Relaxed surfaces of AgGaS2 (Pna21)

Miller indices refer to the conventional cell with roughly a = 6.5 Å, b = 8.0 Å, c = 6.4 Å. A slab's termination, or an adsorbate's site, needn't be the most stable one. Unless it was free, the lattice is the bulk crystal's, which may come from another functional.

A (010) slab (8 Ag, 8 Ga and 16 S atoms), relaxed in r2SCAN+rVV10:
32
Lattice="6.411 0 0 0 6.5579 0 0 0 28.5948" pbc="T T F"
S 5.421 3.209 6.759
S 2.544 0.693 7.382
Ga 3.587 2.649 7.718
Ag 0.126 1.243 7.762
Ag 6.255 3.778 9.097
S 2.427 3.959 9.138
Ga 3.158 6.126 9.256
S 5.455 6.197 9.387
S 2.239 0.405 11.16
Ga 6.367 0.472 11.291
Ag 3.197 2.775 11.273
S 5.72 2.67 11.368
S 5.715 5.94 13.174
Ga 6.358 3.752 13.269
Ag 3.208 5.988 13.268
S 2.221 3.65 13.439
S 5.427 2.908 15.156
Ag 0.002 0.57 15.327
Ga 3.152 2.805 15.326
S 2.51 0.618 15.421
S 2.514 3.888 17.226
Ag 6.402 3.783 17.322
Ga 3.162 6.086 17.304
S 5.444 6.153 17.435
S 2.25 0.361 19.208
Ga 6.364 0.432 19.339
S 5.633 2.599 19.456
Ag 3.049 2.78 19.497
Ag 3.331 5.315 20.832
Ga 0.382 3.909 20.877
S 5.749 5.865 21.213
S 2.216 3.349 21.835

A (010) slab (8 Ag, 8 Ga and 16 S atoms), relaxed in r2SCAN+rVV10:
32
Lattice="6.411 0 0 0 6.5579 0 0 0 28.5812" pbc="T T F"
S 5.783 5.87 6.71
S 2.268 3.659 7.363
Ga 0.139 4.172 7.793
Ag 3.576 5.869 7.763
Ag 6.244 0.254 8.976
S 5.462 2.74 9.142
Ga 3.158 2.851 9.265
S 2.391 0.687 9.445
S 2.492 3.947 11.151
Ag 6.374 3.826 11.257
Ga 3.15 6.131 11.28
S 5.437 6.208 11.36
S 2.236 0.389 13.18
Ga 6.371 0.461 13.271
Ag 3.206 2.743 13.259
S 5.71 2.643 13.424
S 5.71 5.922 15.157
Ga 6.371 3.74 15.31
Ag 3.206 6.022 15.322
S 2.236 3.668 15.402
S 5.437 2.929 17.221
Ag 6.374 0.547 17.324
Ga 3.15 2.852 17.301
S 2.492 0.668 17.431
S 2.391 3.966 19.136
Ga 3.158 6.13 19.316
S 5.462 6.019 19.439
Ag 6.244 3.533 19.605
Ga 0.139 0.893 20.789
Ag 3.576 2.59 20.818
S 2.268 0.38 21.218
S 5.783 2.591 21.871

A (100) slab (8 Ag, 8 Ga and 16 S atoms), relaxed in r2SCAN+rVV10:
32
Lattice="6.411 0 0 0 7.9664 0 0 0 25.5407" pbc="T T F"
S 5.867 6.761 6.814
S 5.458 3.074 7.373
Ag 3.649 7.194 7.724
S 2.236 5.011 7.95
Ga 3.394 3.135 8.091
Ga 6.307 5.07 8.141
Ag 6.188 0.766 8.253
S 2.375 1.197 8.576
Ag 3.159 4.917 10.328
S 5.707 5.07 10.4
Ga 3.14 0.933 10.732
S 5.427 0.852 10.715
Ga 6.346 6.926 11.546
S 2.233 6.989 11.525
Ag 0.002 2.986 11.647
S 2.517 2.855 11.787
S 5.722 6.838 13.753
Ag 3.208 6.969 13.894
Ga 3.141 2.943 13.994
S 5.439 3.006 14.016
S 2.221 4.835 14.826
Ga 6.345 4.916 14.808
S 2.502 1.087 15.141
Ag 6.364 0.934 15.213
S 5.58 5.18 16.965
Ag 2.983 4.75 17.287
Ga 3.101 1.087 17.4
Ga 0.188 7.118 17.449
S 5.441 1.027 17.591
Ag 0.444 3.211 17.817
S 2.252 7.057 18.168
S 2.662 2.778 18.726

A (120) slab (16 Ag, 16 Ga and 32 S atoms), relaxed in r2SCAN+rVV10:
64
Lattice="6.411 0 0 0 15.3457 0 0 0 26.1357" pbc="T T F"
S 2.221 15.215 6.811
S 2.66 4.115 6.897
S 2.652 7.679 7.426
S 2.267 11.337 7.399
Ag 0.513 3.517 7.829
Ga 0.398 15.215 7.906
Ag 3.026 1.964 8.073
Ag 0.315 7.544 8.089
Ga 0.2 11.484 8.068
S 5.42 9.656 8.339
S 5.499 13.385 8.27
Ga 3.148 5.645 8.4
Ga 3.103 9.56 8.556
Ag 2.91 13.648 8.593
S 5.587 1.597 8.654
S 5.47 5.525 8.677
S 2.263 5.457 10.528
S 2.24 1.443 10.655
Ga 6.404 5.392 10.724
Ag 6.375 9.301 10.694
Ag 6.345 13.22 10.695
Ga 6.375 1.651 10.823
S 2.488 9.539 10.753
S 2.462 13.256 11.019
Ag 3.24 3.501 11.758
S 5.75 3.544 11.889
Ag 3.202 7.358 11.87
S 5.444 15.25 11.939
S 5.707 7.204 11.955
Ga 3.167 11.324 11.99
Ga 3.156 15.221 12.006
S 5.452 11.282 12.073
Ga 6.361 7.2 14.13
S 2.247 11.138 14.062
Ga 6.373 11.096 14.146
S 2.545 3.531 14.247
S 2.238 7.17 14.196
S 2.502 15.216 14.18
Ag 6.407 15.062 14.266
Ag 0.034 3.574 14.378
S 5.667 9.164 15.117
Ga 3.17 5.423 15.313
Ga 3.199 1.683 15.411
Ag 3.139 9.2 15.44
S 5.694 12.881 15.383
Ag 3.17 13.12 15.441
S 5.446 5.632 15.481
S 5.468 1.618 15.608
S 2.265 1.55 17.458
S 2.382 5.478 17.482
Ag 6.116 8.773 17.543
Ga 6.308 12.86 17.58
Ga 6.353 1.43 17.735
S 2.215 12.764 17.796
S 2.293 9.035 17.866
Ag 3.521 14.876 18.046
Ag 6.232 5.111 18.063
Ga 3.406 10.936 18.068
Ga 3.604 7.206 18.23
Ag 3.719 3.558 18.306
S 5.472 11.083 18.737
S 5.858 14.742 18.709
S 5.866 2.959 19.239
S 5.427 7.205 19.325

A (011) slab (12 Ag, 12 Ga and 24 S atoms), relaxed in r2SCAN+rVV10 with the first 16 atoms held:
48
Lattice="6.5579 0 0 0 10.2257 0 0 0 28.5394" pbc="T T F"
Ag 2.717 0.94 12.195
Ag 0.562 6.053 12.195
S 3.661 3.204 12.758
S 6.176 8.317 12.758
Ag 5.995 2.49 13.441
Ag 3.841 7.603 13.441
S 0.652 4.577 14.217
S 2.627 9.69 14.217
Ga 2.825 4.077 14.663
Ga 0.454 9.19 14.663
S 5.906 0.829 15.316
S 3.931 5.942 15.316
Ga 3.733 0.501 15.9
Ga 6.104 5.614 15.9
S 2.897 2.549 16.345
S 0.382 7.661 16.345
S 6.224 2.472 7.431
S 3.613 7.585 7.431
Ag 0.334 0.254 7.886
Ag 2.945 5.367 7.886
Ag 4.282 1.482 8.606
Ag 5.555 6.595 8.606
S 2.653 3.413 9.193
S 0.626 8.526 9.193
Ga 0.392 2.95 9.489
Ga 2.887 8.062 9.489
S 5.934 4.847 10.304
S 3.903 9.96 10.304
Ga 3.737 4.526 10.899
Ga 6.1 9.639 10.899
S 0.377 1.486 11.294
S 2.902 6.598 11.294
Ag 0.547 2.026 17.25
Ag 2.732 7.139 17.25
S 6.219 4.344 17.791
S 3.618 9.457 17.791
Ag 3.989 3.358 18.48
Ag 5.848 8.471 18.48
S 0.566 0.423 19.199
S 2.713 5.536 19.199
Ga 2.797 0.059 19.774
Ga 0.482 5.172 19.774
Ga 5.991 1.962 20.33
Ga 3.846 7.075 20.33
S 3.782 1.96 20.537
S 6.055 7.073 20.537
S 0.447 3.591 21.36
S 2.832 8.704 21.36

A (011) slab (12 Ag, 12 Ga and 24 S atoms), relaxed in r2SCAN+rVV10 with the first 20 atoms held:
48
Lattice="6.5579 0 0 0 10.2257 0 0 0 28.6077" pbc="T T F"
Ag 3.841 1.396 11.419
Ag 5.995 6.509 11.419
S 2.627 3.484 12.195
S 0.652 8.597 12.195
Ga 0.454 2.984 12.64
Ga 2.825 8.096 12.64
S 5.906 4.849 13.293
S 3.931 9.961 13.293
Ga 3.733 4.52 13.877
Ga 6.104 9.633 13.877
S 0.382 1.455 14.322
S 2.897 6.568 14.322
Ag 2.717 0.94 15.166
Ag 0.562 6.053 15.166
S 3.661 3.204 15.73
S 6.176 8.317 15.73
Ag 5.995 2.49 16.413
Ag 3.841 7.603 16.413
S 0.652 4.577 17.189
S 2.627 9.69 17.189
S 0.692 2.391 7.114
S 2.587 7.504 7.114
S 4.007 3.797 8.022
S 5.83 8.91 8.022
Ga 2.604 2.095 8.124
Ga 0.675 7.208 8.124
Ga 6.101 3.342 8.781
Ga 3.736 8.455 8.781
S 2.86 0.291 9.408
S 0.419 5.404 9.408
Ag 2.872 4.83 10.037
Ag 0.407 9.942 10.037
S 6.192 2.087 10.708
S 3.645 7.2 10.708
Ga 2.817 4.071 17.641
Ga 0.461 9.184 17.641
S 5.822 0.787 18.308
S 4.015 5.899 18.308
Ga 3.638 0.405 19.019
Ga 6.199 5.518 19.019
S 2.751 2.513 19.321
S 0.528 7.626 19.321
Ag 0.28 2.392 19.87
Ag 2.999 7.505 19.87
Ag 4.416 3.522 20.669
Ag 5.421 8.635 20.669
S 6.491 4.6 21.033
S 3.346 9.713 21.033

A (010) slab (12 Ag, 12 Ga and 24 S atoms), relaxed in r2SCAN+rVV10 with the first 20 atoms held:
48
Lattice="6.411 0 0 0 6.5579 0 0 0 36.5612" pbc="T T F"
Ag 3.227 5.995 13.3
S 2.247 3.661 13.428
S 5.452 2.897 15.166
Ag 0.022 0.562 15.295
Ga 3.184 2.825 15.303
S 2.523 0.652 15.413
S 2.523 3.931 17.165
Ag 0.022 3.841 17.283
Ga 3.184 6.104 17.275
S 5.452 6.176 17.412
S 2.247 0.382 19.15
Ga 6.389 0.454 19.286
Ag 3.227 2.717 19.278
S 5.728 2.627 19.396
S 5.728 5.906 21.148
Ga 6.389 3.733 21.258
Ag 3.227 5.995 21.267
S 2.247 3.661 21.395
S 5.452 2.897 23.133
Ag 0.022 0.562 23.261
S 5.45 3.192 6.765
S 2.572 0.674 7.385
Ga 3.617 2.629 7.721
Ag 0.155 1.226 7.765
Ag 6.286 3.759 9.104
S 2.455 3.94 9.139
Ga 3.185 6.107 9.259
S 5.482 6.178 9.385
S 2.264 0.384 11.164
Ga 6.393 0.453 11.288
Ag 3.217 2.754 11.277
S 5.741 2.649 11.373
S 5.732 5.919 13.166
Ga 6.38 3.734 13.271
Ga 3.175 2.824 23.29
S 2.526 0.639 23.395
S 2.536 3.909 25.189
Ag 0.011 3.804 25.285
Ga 3.188 6.105 25.273
S 5.469 6.173 25.397
S 2.277 0.38 27.177
Ga 6.391 0.451 27.302
S 5.66 2.618 27.423
Ag 3.08 2.799 27.457
Ga 0.411 3.929 28.84
Ag 3.361 5.332 28.796
S 5.777 5.884 29.176
S 2.245 3.366 29.796

A (100) slab (12 Ag, 12 Ga and 24 S atoms), relaxed in r2SCAN+rVV10 with the first 18 atoms held:
48
Lattice="6.411 0 0 0 7.9664 0 0 0 32.0986" pbc="T T F"
S 2.523 2.867 11.783
S 5.728 6.851 13.758
Ag 3.227 6.969 13.847
Ga 3.184 2.978 13.956
S 5.452 3.114 14.028
S 2.247 4.852 14.792
Ga 6.389 4.988 14.864
Ag 0.022 0.997 14.972
S 2.523 1.116 15.062
S 5.728 5.099 17.037
Ag 3.227 4.98 17.126
Ga 3.184 1.005 17.235
S 5.452 0.869 17.307
Ga 6.389 6.961 18.143
S 2.247 7.097 18.071
S 2.523 2.867 18.341
Ag 0.022 2.986 18.251
S 5.728 6.851 20.316
S 5.869 6.775 6.821
S 5.464 3.075 7.365
Ag 3.646 7.193 7.727
S 2.237 5.011 7.935
Ga 3.398 3.139 8.076
Ga 6.307 5.073 8.133
Ag 6.184 0.77 8.276
S 2.377 1.206 8.57
Ag 3.167 4.929 10.313
S 5.712 5.061 10.392
Ga 3.142 0.942 10.726
S 5.429 0.854 10.735
S 2.228 6.995 11.501
Ga 6.341 6.911 11.55
Ag 0.008 2.983 11.669
Ag 3.213 6.966 20.43
Ga 3.135 2.928 20.549
S 5.434 3.012 20.597
S 2.223 4.837 21.364
Ga 6.348 4.926 21.373
S 2.507 1.078 21.707
Ag 6.372 0.946 21.786
S 5.582 5.189 23.529
Ag 2.978 4.753 23.823
Ga 3.101 1.089 23.965
Ga 0.193 7.122 24.023
S 5.442 1.028 24.164
Ag 0.441 3.21 24.372
S 2.258 7.058 24.734
S 2.664 2.792 25.278

A (010) slab (12 Ag, 12 Ga and 24 S atoms), relaxed in r2SCAN+rVV10 with the first 22 atoms held:
48
Lattice="6.411 0 0 0 6.5579 0 0 0 36.5476" pbc="T T F"
Ga 6.389 0.454 13.304
Ag 3.227 2.717 13.296
S 5.728 2.627 13.415
S 5.728 5.906 15.166
Ga 6.389 3.733 15.277
Ag 3.227 5.995 15.285
S 2.247 3.661 15.413
S 5.452 2.897 17.151
Ag 0.022 0.562 17.279
Ga 3.184 2.825 17.287
S 2.523 0.652 17.398
S 2.523 3.931 19.15
Ag 0.022 3.841 19.268
Ga 3.184 6.104 19.26
S 5.452 6.176 19.396
S 2.247 0.382 21.134
Ga 6.389 0.454 21.271
Ag 3.227 2.717 21.263
S 5.728 2.627 21.381
S 5.728 5.906 23.133
Ga 6.389 3.733 23.243
Ag 3.227 5.995 23.251
S 5.81 5.854 6.726
S 2.293 3.641 7.378
Ga 0.165 4.152 7.805
Ag 3.601 5.85 7.775
Ag 6.261 0.219 9.003
S 5.484 2.715 9.147
Ga 3.181 2.827 9.278
S 2.41 0.663 9.453
Ag 6.404 3.818 11.246
S 2.521 3.92 11.17
Ga 3.172 6.105 11.284
S 5.456 6.192 11.387
S 2.251 0.378 13.176
S 2.251 3.657 23.371
S 5.456 2.913 25.16
Ag 6.404 0.539 25.301
Ga 3.172 2.826 25.263
S 2.521 0.641 25.378
S 2.41 3.942 27.094
Ga 3.181 6.106 27.27
S 5.484 5.994 27.4
Ag 6.261 3.498 27.545
Ga 0.165 0.873 28.742
Ag 3.601 2.571 28.773
S 2.293 0.362 29.17
S 5.81 2.575 29.822
